Relaxed crystal structures

Sc6SbS4 (Cmcm), relaxed in r2SCAN+rVV10:
{"group": "Cmcm", "cell": {"a": 3.758, "b": 12.069, "c": 18.62}, "sites": [["Sc", "4a", 0, 0, 0], ["Sc", "4c", 0, 0.1516, 0.25], ["Sc", "8f", 0, 0.2734, 0.5856], ["Sc", "8f", 0, 0.4591, 0.1596], ["Sb", "4c", 0, 0.8325, 0.25], ["S", "8f", 0, 0.0914, 0.1227], ["S", "8f", 0, 0.3613, 0.0406]]}

Y6BiSe4 (Cmcm), relaxed in r2SCAN+rVV10:
{"group": "Cmcm", "cell": {"a": 4.088, "b": 13.253, "c": 20.723}, "sites": [["Y", "4a", 0, 0, 0], ["Y", "4c", 0, 0.1531, 0.25], ["Y", "8f", 0, 0.2681, 0.5951], ["Y", "8f", 0, 0.451, 0.1621], ["Bi", "4c", 0, 0.829, 0.25], ["Se", "8f", 0, 0.0877, 0.1226], ["Se", "8f", 0, 0.358, 0.0363]]}

Sc6SbSe4 (Cmcm), relaxed in r2SCAN+rVV10:
{"group": "Cmcm", "cell": {"a": 3.845, "b": 12.547, "c": 19.307}, "sites": [["Sc", "4a", 0, 0, 0], ["Sc", "4c", 0, 0.1592, 0.25], ["Sc", "8f", 0, 0.2634, 0.6018], ["Sc", "8f", 0, 0.4525, 0.1646], ["Sb", "4c", 0, 0.8306, 0.25], ["Se", "8f", 0, 0.0888, 0.1237], ["Se", "8f", 0, 0.3577, 0.0383]]}

Y6BiS4 (Cmcm), relaxed in r2SCAN+rVV10:
{"group": "Cmcm", "cell": {"a": 4.002, "b": 12.836, "c": 20.036}, "sites": [["Y", "4a", 0, 0, 0], ["Y", "4c", 0, 0.1523, 0.25], ["Y", "8f", 0, 0.2702, 0.5882], ["Y", "8f", 0, 0.4591, 0.1577], ["Bi", "4c", 0, 0.8354, 0.25], ["S", "8f", 0, 0.0927, 0.1214], ["S", "8f", 0, 0.3606, 0.0375]]}

Y6SbS4 (Cmcm), relaxed in r2SCAN+rVV10:
{"group": "Cmcm", "cell": {"a": 3.979, "b": 12.829, "c": 19.921}, "sites": [["Y", "4a", 0, 0, 0], ["Y", "4c", 0, 0.1557, 0.25], ["Y", "8f", 0, 0.2704, 0.5901], ["Y", "8f", 0, 0.4558, 0.1596], ["Sb", "4c", 0, 0.8334, 0.25], ["S", "8f", 0, 0.0908, 0.1221], ["S", "8f", 0, 0.36, 0.0375]]}

BiSc6S4 (Cmcm), relaxed in r2SCAN+rVV10:
{"group": "Cmcm", "cell": {"a": 3.796, "b": 12.061, "c": 18.725}, "sites": [["Bi", "4c", 0, 0.1657, 0.25], ["Sc", "4a", 0, 0, 0], ["Sc", "4c", 0, 0.8524, 0.25], ["Sc", "8f", 0, 0.2737, 0.0829], ["Sc", "8f", 0, 0.464, 0.6578], ["S", "8f", 0, 0.0941, 0.6218], ["S", "8f", 0, 0.3624, 0.5412]]}

Y6SbSe4 (Cmcm), relaxed in r2SCAN+rVV10:
{"group": "Cmcm", "cell": {"a": 4.068, "b": 13.242, "c": 20.595}, "sites": [["Y", "4a", 0, 0, 0], ["Y", "4c", 0, 0.1577, 0.25], ["Y", "8f", 0, 0.2676, 0.5971], ["Y", "8f", 0, 0.4486, 0.1639], ["Sb", "4c", 0, 0.8282, 0.25], ["Se", "8f", 0, 0.0866, 0.1234], ["Se", "8f", 0, 0.3575, 0.0365]]}

BiSc6Se4 (Cmcm), relaxed in r2SCAN+rVV10:
{"group": "Cmcm", "cell": {"a": 3.866, "b": 12.569, "c": 19.442}, "sites": [["Sc", "4a", 0, 0, 0], ["Sc", "4c", 0, 0.1498, 0.25], ["Sc", "8f", 0, 0.2678, 0.5962], ["Sc", "8f", 0, 0.453, 0.1631], ["Bi", "4c", 0, 0.827, 0.25], ["Se", "8f", 0, 0.0877, 0.1231], ["Se", "8f", 0, 0.3583, 0.0384]]}
